Relaxed surfaces of CsLiNi12Ta2O18 (C2/m)

Miller indices refer to the conventional cell with roughly a = 5.2 Å, b = 9.0 Å, c = 16.9 Å, beta = 91.8°. A slab's termination, or an adsorbate's site, needn't be the most stable one. Unless it was free, the lattice is the bulk crystal's, which may come from another functional.

A (001) slab (2 Cs, 2 Li, 24 Ni, 36 O and 4 Ta atoms), relaxed in r2SCAN+U:
68
Lattice="5.1905 0 0 0 8.9653 0 0 0 33.2562" pbc="T T F"
Cs 0.302 0 8.514
O 4.366 4.483 10.75
O 1.774 0 10.8
O 4.312 1.418 10.759
O 1.708 3.001 10.756
O 1.708 5.964 10.756
O 4.312 7.547 10.759
Ta 0.866 4.483 11.534
Ta 3.453 0 11.654
Ni 0.865 1.512 11.827
Ni 3.463 2.993 11.765
Ni 3.463 5.972 11.765
Ni 0.865 7.453 11.827
O 5.124 0 13.029
O 2.638 1.44 13.014
O 0.034 3.054 12.987
O 2.525 4.483 12.99
O 0.034 5.911 12.987
O 2.638 7.525 13.014
Ni 1.708 0 14.325
Ni 4.337 1.494 14.319
Ni 1.739 3.008 14.298
Ni 4.305 4.483 14.287
Ni 1.739 5.957 14.298
Ni 4.337 7.471 14.319
O 3.421 0 15.408
O 0.887 1.533 15.398
O 3.477 2.96 15.398
O 0.819 4.483 15.4
O 3.477 6.005 15.398
O 0.887 7.432 15.398
Li 5.184 0 16.643
Ni 2.595 1.492 16.631
Ni 0 2.99 16.625
Li 2.602 4.483 16.613
Ni 0 5.975 16.625
Ni 2.595 7.473 16.631
O 4.364 4.483 17.848
O 1.776 0 17.857
O 4.309 1.522 17.858
O 1.709 2.949 17.858
O 1.709 6.016 17.858
O 4.309 7.443 17.858
Ni 3.449 2.989 18.937
Ni 0.887 4.483 18.931
Ni 3.449 5.977 18.937
Ni 3.481 0 18.969
Ni 0.857 1.475 18.958
Ni 0.857 7.491 18.958
O 5.148 3.042 20.243
O 2.662 4.483 20.227
O 5.148 5.923 20.243
O 0.07 0 20.266
O 2.561 1.429 20.27
O 2.561 7.537 20.27
Ni 1.73 2.97 21.43
Ni 1.73 5.995 21.43
Ni 4.323 1.49 21.491
Ni 4.323 7.475 21.491
Ta 4.333 4.483 21.602
Ta 1.729 0 21.722
O 3.42 0 22.506
O 0.887 1.482 22.5
O 3.474 3.064 22.498
O 0.821 4.483 22.457
O 3.474 5.901 22.498
O 0.887 7.484 22.5
Cs 2.294 4.483 24.742

A (13-3) slab (5 Cs, 5 Li, 60 Ni, 90 O and 10 Ta atoms), relaxed in r2SCAN+U with the first 65 atoms held:
170
Lattice="8.984 0 0 3.9661 18.4499 0 0 0 28.9825" pbc="T T F"
O 1.548 3.57 12.436
O 4.506 3.551 12.379
O 7.467 3.575 12.433
Ni 3.029 4.919 12.772
Ni 5.992 4.914 12.767
Ni 8.996 4.907 12.751
O 3.938 14.487 12.946
O 6.979 14.454 12.872
O 10 14.499 12.928
O 1.511 6.43 12.96
O 4.569 6.463 13.06
O 7.442 6.472 13.054
Ta 6.013 8.094 13.248
Ni 3.009 7.911 13.333
Ni 9.006 7.906 13.321
Cs 8.737 11.841 13.307
Ni 5.48 15.772 13.281
Ni 8.467 15.777 13.293
Ta 11.461 15.589 13.366
O 3.92 17.22 13.554
O 10.031 17.211 13.56
O 4.551 9.196 13.668
O 7.473 9.184 13.686
O 10.494 9.229 13.741
O 6.978 17.253 13.653
Ni 1.494 0.314 13.841
Ni 7.515 0.319 13.846
Ni 4.511 0.326 13.862
O 2.975 1.663 14.177
O 6.04 1.658 14.181
O 9.001 1.682 14.234
Ni 1.517 3.139 14.49
Li 4.511 3.14 14.491
Ni 7.504 3.141 14.493
O 9.004 4.598 14.748
O 2.982 4.621 14.802
O 6.046 4.617 14.805
Ni 1.506 5.961 15.136
Ni 4.51 5.954 15.12
Ni 7.527 5.966 15.141
O 11.477 15.501 15.241
O 6.01 7.477 15.329
O 5.514 15.546 15.297
O 8.436 15.533 15.315
O 2.956 7.518 15.423
O 9.067 7.51 15.429
Ta 10.511 9.14 15.617
Ni 9.978 16.819 15.65
Ni 4.52 8.952 15.69
Ni 7.507 8.958 15.702
Cs 4.251 12.888 15.676
Ta 6.975 16.636 15.735
Ni 3.981 16.824 15.662
O 5.546 18.258 15.929
O 8.418 18.267 15.923
O 9.05 10.243 16.037
O 11.476 18.299 16.022
O 2.987 10.231 16.055
O 6.009 10.275 16.11
Ni 3.03 1.366 16.215
Ni 5.992 1.36 16.21
Ni 9.009 1.373 16.231
O 1.554 2.705 16.55
O 7.473 2.709 16.546
O 4.515 2.728 16.603
O 9.937 12.924 7.839
O 3.921 12.98 7.795
Ni 5.333 14.069 8.488
Ni 8.55 14.082 8.505
Ta 11.422 13.798 8.555
Cs 9.011 9.83 8.849
O 6.945 15.22 8.832
O 3.846 15.4 8.842
O 10.06 15.396 8.818
O 10.447 7.426 8.942
Ni 5.437 16.819 9.204
Ni 8.472 16.908 9.208
Ni 11.455 16.868 9.264
O 6.907 18.065 9.482
O 9.987 18.133 9.52
O 3.985 18.155 9.532
Ni 1.518 1.18 9.857
Ni 7.492 1.205 9.864
Li 4.529 1.254 9.893
O 8.995 2.534 10.027
O 2.976 2.553 10.124
O 6.051 2.59 10.126
Ni 1.498 3.866 10.439
Ni 4.512 3.9 10.404
Ni 7.517 3.919 10.438
O 11.444 13.383 10.365
O 5.502 13.504 10.398
O 8.407 13.508 10.417
O 2.955 5.376 10.684
O 5.999 5.401 10.695
O 9.053 5.368 10.699
Ta 1.519 6.938 10.654
Ni 3.949 14.753 10.918
Ni 9.965 14.767 10.908
Ni 4.504 6.734 11.01
Ni 7.495 6.737 11.019
Ta 6.948 14.584 11.007
O 8.374 16.155 11.13
Cs 4.029 10.757 11.155
O 5.54 16.144 11.155
O 2.991 8.042 11.283
O 9.015 8.047 11.262
O 11.463 16.2 11.262
O 5.992 8.143 11.356
Ni 3.974 17.793 11.541
Ni 6.985 17.77 11.515
Ni 9.948 17.783 11.524
O 1.536 0.618 11.826
O 7.473 0.636 11.821
O 4.5 0.642 11.874
Ni 3.013 2.135 12.15
Ni 6.002 2.141 12.151
Li 8.995 2.175 12.181
Ni 3.02 4.129 16.848
Ni 6.008 4.135 16.848
Li 9.007 4.089 16.85
O 1.545 5.639 17.146
O 4.52 5.63 17.092
O 7.483 5.656 17.143
Ni 3.04 6.937 17.465
Ni 9.007 6.932 17.45
Ni 6 6.952 17.481
O 7.005 16.606 17.61
O 10.496 8.51 17.691
O 3.98 16.705 17.686
O 9.979 16.703 17.676
O 4.611 8.545 17.815
O 7.454 8.569 17.808
Ta 6.039 10.146 17.992
Ni 5.483 17.967 17.986
Ni 8.492 18.008 17.974
Ni 3.015 9.941 18.093
Ni 9.04 9.978 18.077
O 3.019 0.885 18.271
O 6.056 0.921 18.262
O 8.955 0.922 18.272
Ta 11.481 17.758 18.349
Ni 1.501 2.337 18.553
Ni 4.512 2.361 18.583
Ni 7.517 2.387 18.552
O 4.57 11.174 18.577
O 7.489 11.208 18.589
O 10.533 11.302 18.657
Cs 8.962 14.298 18.797
O 2.967 3.679 18.854
O 6.043 3.721 18.858
O 9.005 3.741 18.941
Li 4.488 5.01 19.116
Ni 1.525 5.058 19.118
Ni 7.499 5.087 19.129
O 2.996 6.564 19.45
O 8.995 6.556 19.446
O 6.073 6.648 19.496
Ni 10.513 7.833 19.717
Ni 4.504 7.814 19.767
Ni 7.542 7.898 19.78
O 2.939 9.265 20.12
O 6.039 9.478 20.126
O 11.426 17.39 20.059
O 9.125 9.288 20.159
Ni 4.416 10.614 20.504
Ni 7.632 10.644 20.503
Ta 10.519 10.874 20.47
O 9.037 11.736 21.181
O 3.012 11.626 21.279

A (203) slab (5 Cs, 5 Li, 60 Ni, 90 O and 10 Ta atoms), relaxed in r2SCAN+U with the first 65 atoms held:
170
Lattice="8.9653 0 0 4.4826 18.8574 0 0 0 28.1437" pbc="T T F"
O 4.483 18.553 11.94
O 7.438 18.52 11.992
O 10.493 18.52 11.992
Ni 8.965 17.174 12.243
Ni 5.967 17.163 12.272
Ni 11.964 17.163 12.272
O 4.483 15.649 12.397
O 7.53 15.593 12.488
O 10.4 15.593 12.488
Ta 8.965 13.968 12.597
Ni 5.984 14.146 12.692
Ni 11.946 14.146 12.692
O 4.483 7.188 12.776
O 7.517 7.179 12.835
O 10.413 7.179 12.835
Cs 8.965 10.008 12.911
O 4.483 12.828 13.046
O 7.517 12.837 12.986
O 10.413 12.837 12.986
Ni 2.981 5.87 13.129
Ni 5.984 5.87 13.129
Ta 8.965 6.048 13.224
O 1.435 4.423 13.333
O 7.53 4.423 13.333
O 4.483 4.366 13.424
Ni 2.998 2.853 13.549
Ni 5.967 2.853 13.549
Ni 8.965 2.841 13.578
O 1.528 1.495 13.829
O 7.438 1.495 13.829
O 4.483 1.463 13.881
Li 0 0 14.072
Ni 2.99 0 14.072
Ni 5.975 0 14.072
O 6.01 17.362 14.315
O 8.965 17.395 14.262
O 11.92 17.362 14.315
Ni 4.483 16.016 14.566
Ni 7.481 16.005 14.595
Ni 10.45 16.005 14.595
O 8.965 14.491 14.72
O 5.918 14.435 14.811
O 12.013 14.435 14.811
Ta 4.483 12.81 14.92
Ni 7.464 12.988 15.015
Ni 10.467 12.988 15.015
O 8.965 6.03 15.098
O 3.035 6.021 15.158
O 5.93 6.021 15.158
Cs 4.483 8.85 15.233
O 3.035 11.679 15.309
O 5.93 11.679 15.309
O 8.965 11.67 15.368
Ni 1.502 4.712 15.451
Ni 7.464 4.712 15.451
Ta 4.483 4.89 15.546
O 8.965 3.208 15.747
O 3.048 3.265 15.656
O 5.918 3.265 15.656
Ni 1.484 1.695 15.871
Ni 4.483 1.683 15.901
Ni 7.481 1.695 15.871
O 2.955 0.337 16.151
O 6.01 0.337 16.151
O 8.965 0.305 16.204
O 7.502 8.971 7.796
O 10.429 8.971 7.796
O 4.483 14.878 8.301
Ni 2.872 7.807 8.414
Ni 6.094 7.807 8.414
Ta 8.965 8.045 8.494
Cs 8.965 12.07 8.556
O 7.584 6.455 8.676
O 10.347 6.455 8.676
O 4.483 6.634 8.692
Ni 8.965 4.912 9.049
Ni 2.983 5.009 9
Ni 5.982 5.009 9
O 4.483 3.718 9.245
O 1.558 3.705 9.254
O 7.408 3.705 9.254
Ni 2.985 2.168 9.531
Ni 5.981 2.168 9.531
O 4.483 0.813 9.633
Li 8.965 2.102 9.563
O 1.548 0.774 9.734
O 7.417 0.774 9.734
Ta 4.483 15.24 10.021
Ni 4.483 18.325 9.952
Ni 7.494 18.277 9.982
Ni 10.437 18.277 9.982
O 5.921 16.798 10.173
O 8.965 16.786 10.178
O 12.01 16.798 10.173
O 3.035 8.282 10.34
O 5.931 8.282 10.34
O 8.965 8.387 10.316
Ni 7.45 15.429 10.438
Ni 10.481 15.429 10.438
Cs 4.483 11.486 10.509
O 5.954 14.087 10.632
O 11.976 14.087 10.632
O 8.965 14.019 10.695
Ni 7.478 6.994 10.803
Ni 10.453 6.994 10.803
Ta 4.483 7.184 10.912
O 3.079 5.61 10.967
O 5.886 5.61 10.967
O 8.965 5.536 11.073
Ni 1.478 3.945 11.274
Ni 7.487 3.945 11.274
Ni 4.483 3.955 11.294
O 2.974 2.646 11.522
O 5.992 2.646 11.522
O 8.965 2.606 11.564
Ni 1.493 1.111 11.777
Li 4.483 1.076 11.801
Ni 7.472 1.111 11.777
Ni 5.975 17.754 16.382
Li 8.965 17.793 16.387
Ni 11.955 17.754 16.382
O 7.458 16.224 16.606
O 10.472 16.224 16.606
O 4.483 16.261 16.563
Ni 5.964 14.924 16.875
Ni 8.965 14.914 16.863
Ni 11.966 14.924 16.875
O 4.483 13.352 17.029
O 7.558 13.282 17.145
O 10.373 13.282 17.145
Ta 8.965 11.685 17.252
O 4.483 4.81 17.408
Ni 3.004 11.884 17.367
Ni 5.961 11.884 17.367
O 1.459 4.742 17.476
O 7.506 4.742 17.476
Ni 2.977 3.46 17.728
Ni 5.988 3.46 17.728
O 7.515 10.624 17.836
O 10.415 10.624 17.836
O 4.483 10.52 17.861
O 1.445 2.045 17.959
O 7.52 2.045 17.959
O 4.483 2.068 17.95
Ta 8.965 3.598 18.108
Ni 8.965 0.541 18.199
Ni 3.01 0.603 18.17
Ni 5.956 0.603 18.17
Cs 8.965 7.209 18.206
O 6.031 18.092 18.408
O 11.9 18.092 18.408
O 8.965 18.057 18.497
Ni 7.469 16.708 18.615
Ni 10.462 16.708 18.615
Li 4.483 16.765 18.604
O 6.039 15.191 18.879
O 8.965 15.173 18.893
O 11.892 15.191 18.879
Ni 7.461 13.879 19.135
Ni 10.469 13.879 19.135
Ni 4.483 13.976 19.095
O 8.965 12.305 19.422
O 3.105 12.469 19.437
O 5.86 12.469 19.437
Ta 4.483 10.844 19.701
O 8.965 3.998 19.814
Ni 7.358 11.132 19.77
Ni 10.573 11.132 19.77
O 2.996 10.047 20.461
O 5.969 10.047 20.461

A (13-2) slab (5 Cs, 5 Li, 60 Ni, 90 O and 10 Ta atoms), relaxed in r2SCAN+U with the first 90 atoms held:
170
Lattice="8.984 0 0 -0.5321 17.5638 0 0 0 31.3447" pbc="T T F"
Ta 1.514 6.511 12.62
O 1.541 0.009 12.677
O 4.503 0.025 12.732
O 7.461 0.014 12.673
Ni 4.508 6.315 12.667
Ni 7.495 6.319 12.679
O 2.481 12.864 13.106
Li 0.012 1.435 13.184
Ni 3.006 1.436 13.185
Ni 6.003 1.435 13.182
O 0.053 7.547 13.185
O 2.975 7.533 13.201
Cs 4.238 10.217 13.184
O 5.502 12.901 13.167
O 8.424 12.887 13.183
O 5.996 7.57 13.262
O 4.506 2.845 13.635
O 1.548 2.856 13.694
O 7.467 2.861 13.691
Ta 6.962 13.923 13.748
Ni 0.982 14.115 13.688
Ni 3.969 14.119 13.701
Ni 0.012 4.138 14.187
Ni 3.029 4.148 14.209
Ni 5.992 4.143 14.203
O 5.533 15.504 14.159
O 8.406 15.513 14.154
O 2.48 15.532 14.257
O 1.511 5.619 14.599
Ni 0.962 17.004 14.647
O 4.569 5.639 14.702
O 7.442 5.648 14.697
Ni 3.979 17.013 14.669
Ni 6.983 17.008 14.653
Ta 6.013 7.229 15.109
O 0.017 0.743 15.221
O 2.975 0.731 15.162
O 6.04 0.726 15.165
Ni 0.022 7.033 15.155
Ni 3.009 7.036 15.168
O 6.979 13.582 15.594
Ni 1.517 2.152 15.671
Li 4.511 2.153 15.672
Ni 7.504 2.153 15.674
O 4.551 8.265 15.673
O 7.473 8.25 15.689
Cs -0.247 10.935 15.672
O 1.016 13.619 15.655
O 3.938 13.604 15.672
O 1.51 8.287 15.75
O 0.021 3.563 16.124
O 2.982 3.579 16.18
O 6.046 3.574 16.183
Ta 2.477 14.64 16.236
Ni 5.48 14.833 16.177
Ni 8.467 14.836 16.189
O 1.047 16.221 16.647
O 3.92 16.23 16.643
Ni 1.506 4.861 16.692
Ni 4.51 4.856 16.675
Ni 7.527 4.865 16.698
O 6.978 16.25 16.746
Ni 3.03 0.162 17.141
Ni 5.992 0.157 17.135
O 6.01 6.337 17.088
Ni 0.025 0.167 17.158
O 0.083 6.356 17.191
O 2.956 6.365 17.186
Ni 4.52 7.75 17.644
Ta 1.527 7.946 17.597
O 1.554 1.444 17.654
O 7.473 1.449 17.65
O 4.515 1.46 17.709
Ni 7.507 7.754 17.656
O 2.493 14.3 18.083
O 5.514 14.336 18.144
Li 0.025 2.87 18.161
Ni 3.019 2.871 18.162
Ni 6.015 2.87 18.159
O 0.066 8.982 18.162
O 2.987 8.968 18.178
O 6.009 9.005 18.239
Cs 4.251 11.652 18.161
O 8.436 14.322 18.16
O 4.519 4.28 18.612
O 1.561 4.291 18.671
O 7.48 4.296 18.668
Ta 6.975 15.358 18.725
Ni 0.994 15.55 18.665
Ni 3.981 15.554 18.678
O 5.482 12.19 7.819
O 8.448 12.114 7.874
Ta 6.962 12.838 8.715
Ni 0.865 13.099 8.702
Ni 4.08 13.113 8.71
O 2.463 14.197 9.226
O 8.351 14.383 9.234
O 5.564 14.389 9.261
Ni 0.947 15.723 9.785
Ni 3.985 15.8 9.8
Ni 6.962 15.771 9.852
O 2.418 16.921 10.228
O -0.507 17.008 10.292
O 5.493 16.993 10.278
O 6.957 12.176 10.456
O 1.013 12.278 10.524
O 3.923 12.297 10.542
Cs -0.121 9.36 10.617
Ni 1.521 0.871 10.805
Li 4.537 0.941 10.83
Ni 7.496 0.893 10.818
O 1.471 7.057 10.912
O 0.017 2.181 11.183
Ni 8.44 13.429 11.2
Ni 5.484 13.452 11.188
O 2.969 2.197 11.271
O 6.054 2.228 11.277
Ta 2.464 13.254 11.264
O 1.04 14.786 11.643
O 3.884 14.807 11.635
Ni 4.507 3.509 11.749
Ni 1.5 3.488 11.774
Ni 7.516 3.52 11.781
O 6.978 14.824 11.765
O 6.002 4.987 12.22
Ni 2.489 16.331 12.186
Ni 5.443 16.333 12.197
Ni 8.465 16.345 12.218
O 0.03 4.908 12.29
O 2.993 4.918 12.286
Ni 0.024 5.524 19.127
Ni 3.046 5.536 19.148
O 2.488 16.882 19.125
O 5.496 16.951 19.058
O 8.459 16.961 19.055
Ni 6 5.538 19.159
Ni 1.505 0.786 19.563
Ni 4.514 0.796 19.596
Ni 7.521 0.818 19.57
O 1.512 7.045 19.58
O 4.606 7.062 19.709
O 7.449 7.083 19.701
O 2.967 2.078 20.068
O 6.053 2.108 20.074
Ni 0.049 8.44 20.145
Ta 6.025 8.615 20.08
O 0.02 2.124 20.162
Ni 3.006 8.417 20.157
O 7.018 14.812 20.433
Ni 1.525 3.413 20.527
Li 4.484 3.364 20.515
Ni 7.5 3.435 20.54
Cs -0.374 12.509 20.728
O 4.566 9.572 20.803
O 7.476 9.591 20.82
O 1.532 9.693 20.889
O 0.012 4.861 21.052
O 2.996 4.877 21.067
O 6.072 4.948 21.117
Ni 1.527 6.098 21.493
Ni 4.505 6.069 21.545
Ni 7.542 6.146 21.56
O 0.138 7.486 22.111
O 2.925 7.48 22.083
O 6.027 7.672 22.118
Ni 4.409 8.756 22.635
Ni 7.624 8.77 22.643
Ta 1.527 9.031 22.63
O 3.007 9.679 23.526
O 0.041 9.755 23.47

A (101) slab (5 Cs, 5 Li, 60 Ni, 90 O and 10 Ta atoms), relaxed in r2SCAN+U with the first 80 atoms held:
170
Lattice="8.9653 0 0 0 17.8512 0 0 0 30.5143" pbc="T T F"
O 4.483 1.426 12.425
O 3.035 11.74 12.51
O 5.93 11.74 12.51
O 0 11.739 12.571
Li 0 0 12.804
Ni 2.99 0 12.804
Ni 5.975 0 12.804
Cs 4.483 8.926 12.804
O 0 6.112 13.037
O 3.035 6.111 13.097
O 5.93 6.111 13.097
O 1.528 16.4 13.239
O 4.483 16.426 13.183
O 7.438 16.4 13.239
Ni 1.502 4.851 13.558
Ni 7.464 4.851 13.558
Ta 4.483 5.04 13.629
Ni 0 15.098 13.663
Ni 2.998 15.091 13.693
Ni 5.967 15.091 13.693
O 3.048 3.443 13.949
O 5.918 3.443 13.949
O 0 3.399 14.047
O 4.483 13.607 14.014
O 1.435 13.562 14.112
O 7.53 13.562 14.112
Ni 1.484 1.914 14.367
Ni 4.483 1.907 14.398
Ni 7.481 1.914 14.367
Ta 0 11.965 14.431
Ni 2.981 12.154 14.503
Ni 5.984 12.154 14.503
O 2.955 0.605 14.822
O 6.01 0.605 14.822
O 0 0.58 14.878
O 1.448 10.894 14.964
O 4.483 10.893 15.024
O 7.517 10.894 14.964
Cs 0 8.08 15.257
Ni 1.492 17.005 15.257
Li 4.483 17.005 15.257
Ni 7.473 17.005 15.257
O 4.483 5.266 15.49
O 1.448 5.265 15.55
O 7.517 5.265 15.55
O 0 15.58 15.636
O 2.955 15.554 15.693
O 6.01 15.554 15.693
Ni 2.981 4.005 16.012
Ni 5.984 4.005 16.012
Ta 0 4.194 16.083
Ni 1.484 14.245 16.147
Ni 7.481 14.245 16.147
Ni 4.483 14.252 16.116
O 1.435 2.597 16.403
O 7.53 2.597 16.403
O 4.483 2.553 16.5
O 0 12.761 16.468
O 3.048 12.716 16.565
O 5.918 12.716 16.565
Ni 2.998 1.069 16.821
Ni 5.967 1.069 16.821
Ni 0 1.061 16.851
Ta 4.483 11.119 16.885
Ni 1.502 11.308 16.956
Ni 7.464 11.308 16.956
O 1.528 17.61 17.275
O 4.483 17.585 17.331
O 7.438 17.61 17.275
O 3.035 10.048 17.417
O 5.93 10.048 17.417
O 0 10.047 17.478
Cs 4.483 7.234 17.711
Li 0 16.159 17.711
Ni 2.99 16.159 17.711
Ni 5.975 16.159 17.711
O 0 4.42 17.944
O 3.035 4.419 18.004
O 5.93 4.419 18.004
O 4.483 14.734 18.09
O 2.994 7.065 7.774
O 5.971 7.065 7.774
Ni 1.607 6.081 8.609
Ni 7.358 6.081 8.609
Ta 4.483 6.372 8.631
O 3.104 4.8 9.104
O 5.861 4.8 9.104
O 0 4.962 9.091
Ni 4.483 3.345 9.641
Ni 1.504 3.431 9.578
Ni 7.461 3.431 9.578
O 0 2.182 9.99
O 2.925 2.165 10.003
O 6.041 2.165 10.003
O 4.483 12.292 10.07
O 4.483 6.938 10.409
Cs 0 9.814 10.401
Li 4.483 0.628 10.484
Ni 1.499 0.691 10.463
Ni 7.467 0.691 10.463
O 1.434 6.849 10.461
O 7.531 6.849 10.461
O 0 17.217 10.759
O 2.936 17.186 10.855
O 6.03 17.186 10.855
Ni 3.005 5.654 11.087
Ni 5.96 5.654 11.087
Ta 0 5.832 11.18
Ni 1.473 15.871 11.288
Ni 4.483 15.903 11.255
Ni 7.492 15.871 11.288
O 1.411 4.286 11.469
O 7.555 4.286 11.469
O 4.483 4.236 11.588
Ta 4.483 12.813 11.744
O 0 14.412 11.679
O 3.042 14.413 11.684
O 5.923 14.413 11.684
Ni 0 2.712 11.975
Ni 2.999 2.709 11.96
Ni 5.966 2.709 11.96
Ni 1.535 13.091 12.115
Ni 7.431 13.091 12.115
O 1.504 1.446 12.386
O 7.461 1.446 12.386
O 1.504 14.713 18.128
O 7.461 14.713 18.128
Ni 1.535 3.068 18.399
Ni 7.431 3.068 18.399
Ni 0 13.447 18.539
Ni 2.999 13.45 18.554
Ni 5.966 13.45 18.554
O 0 1.748 18.835
O 3.042 1.746 18.83
O 5.923 1.746 18.83
Ta 4.483 3.346 18.77
O 4.483 11.923 18.926
O 1.411 11.873 19.045
O 7.555 11.873 19.045
Ni 1.473 0.289 19.226
Ni 7.492 0.289 19.226
Ni 4.483 0.256 19.26
Ta 0 10.328 19.334
Ni 3.005 10.505 19.427
Ni 5.96 10.505 19.427
O 2.936 16.824 19.659
O 6.03 16.824 19.659
O 0 16.793 19.755
Li 4.483 15.532 20.03
Cs 0 6.345 20.113
O 4.483 9.222 20.106
O 1.434 9.31 20.053
O 7.531 9.31 20.053
Ni 1.499 15.468 20.051
Ni 7.467 15.468 20.051
O 4.483 3.868 20.444
O 0 13.977 20.524
O 2.925 13.994 20.511
O 6.041 13.994 20.511
Ni 1.504 12.728 20.936
Ni 7.461 12.728 20.936
Ni 4.483 12.815 20.873
O 0 11.197 21.423
O 3.104 11.36 21.41
O 5.861 11.36 21.41
Ta 4.483 9.787 21.883
Ni 1.607 10.078 21.906
Ni 7.358 10.078 21.906
O 2.994 9.094 22.74
O 5.971 9.094 22.74

A (13-1) slab (4 Cs, 4 Li, 48 Ni, 72 O and 8 Ta atoms), relaxed in r2SCAN+U with the first 77 atoms held:
136
Lattice="8.984 0 0 3.9537 17.029 0 0 0 31.0287" pbc="T T F"
O 1.498 6.403 12.638
Ni 3.966 15.194 12.844
Ni 6.971 15.191 12.827
Ni 9.933 15.188 12.82
Cs 8.724 9.034 12.948
Ni 1.493 2.876 13.069
Ni 4.498 2.874 13.052
Ni 7.515 2.88 13.075
O 3.925 11.675 13.337
O 6.966 11.664 13.257
O 9.988 11.692 13.323
O 5.495 16.385 13.521
O 11.414 16.39 13.518
O 8.456 16.392 13.578
O 5.997 4.279 13.676
O 2.944 4.293 13.777
O 9.055 4.283 13.781
Ta 11.448 12.617 14.047
Ni 5.468 12.816 14.016
Ni 8.455 12.818 14.029
Ni 3.006 0.693 14.233
Ni 6.003 0.692 14.229
Li 8.996 0.692 14.231
Ni 4.508 5.596 14.433
Ni 7.495 5.597 14.446
Ta 1.514 5.797 14.415
O 3.908 14.131 14.681
O 10.019 14.121 14.685
O 6.965 14.135 14.786
O 1.548 2.024 14.944
O 4.506 2.021 14.884
O 7.467 2.029 14.941
O 2.975 6.722 15.139
O 9.037 6.739 15.125
O 5.996 6.75 15.205
Ni 5.448 15.534 15.387
Ni 8.465 15.54 15.41
Ni 11.469 15.538 15.393
Cs 4.238 9.38 15.514
Ni 3.029 3.226 15.642
Ni 5.992 3.222 15.635
Ni 8.996 3.22 15.618
O 11.464 12.01 15.824
O 5.502 12.038 15.89
O 8.424 12.021 15.904
O 3.97 16.739 16.145
O 6.929 16.736 16.085
O 9.993 16.731 16.087
O 1.511 4.625 16.242
O 4.569 4.629 16.347
O 7.442 4.639 16.344
Ta 6.962 12.963 16.614
Ni 3.969 13.164 16.596
Ni 9.966 13.163 16.583
Ni 1.517 1.038 16.796
Li 4.511 1.039 16.798
Ni 7.504 1.039 16.799
Ni 3.009 5.944 17.012
Ni 9.006 5.942 16.999
Ta 6.013 6.143 16.982
O 8.406 14.477 17.248
O 5.533 14.467 17.251
O 11.463 14.481 17.353
O 2.982 2.375 17.508
O 6.046 2.37 17.51
O 9.004 2.368 17.45
O 4.551 7.085 17.692
O 7.473 7.068 17.705
O 10.494 7.096 17.771
Ni 3.979 15.886 17.977
Ni 6.983 15.884 17.96
Ni 9.946 15.88 17.953
Cs 8.737 9.726 18.081
Ni 1.506 3.569 18.202
Ni 4.51 3.566 18.185
Ni 7.527 3.572 18.208
O 6.979 12.357 18.391
O 3.924 11.628 7.949
O 9.952 11.638 7.952
Ta 11.431 12.184 8.917
Ni 5.333 12.448 8.933
Ni 8.553 12.464 8.948
O 6.939 13.476 9.586
O 3.842 13.649 9.643
O 10.053 13.653 9.644
Ni 5.43 14.92 10.355
Ni 8.462 14.999 10.382
Ni 11.447 14.951 10.425
O 11.433 11.275 10.552
O 5.49 11.4 10.633
O 8.402 11.41 10.656
O 3.974 16.121 11.039
O 6.897 16.05 10.964
O 9.98 16.102 11.017
Cs 3.123 8.147 11.096
Ni 3.938 12.454 11.447
Ni 9.959 12.485 11.44
Ta 6.934 12.282 11.488
Ni 1.518 0.423 11.773
Ni 7.49 0.436 11.782
Li 4.523 0.472 11.831
O 8.373 13.772 12.045
O 5.518 13.752 12.059
O 11.457 13.765 12.195
O 8.995 1.681 12.31
O 2.965 1.685 12.408
O 6.045 1.693 12.414
O 7.463 0.041 18.594
O 1.556 0.052 18.599
O 4.512 0.053 18.691
O 6.002 4.974 18.797
O 2.958 4.986 18.93
O 9.08 4.969 18.945
Ni 6.017 1.29 19.249
Li 8.986 1.265 19.224
Ni 3.003 1.304 19.259
Ni 4.542 6.293 19.597
Ni 7.495 6.254 19.604
Ta 1.539 6.467 19.555
O 4.503 2.614 19.971
O 7.483 2.636 19.994
O 1.577 2.69 20.045
O 2.982 7.291 20.421
O 9.053 7.303 20.385
O 6.028 7.367 20.502
Ni 6.015 3.781 20.604
Ni 8.999 3.753 20.646
Ni 3.045 3.823 20.665
O 4.622 5.046 21.373
O 7.422 5.045 21.382
O 1.525 5.229 21.41
Ni 3.14 6.25 22.117
Ni 8.908 6.253 22.096
Ta 6.029 6.508 22.152
O 4.543 7.002 23.132
O 7.516 7.025 23.116
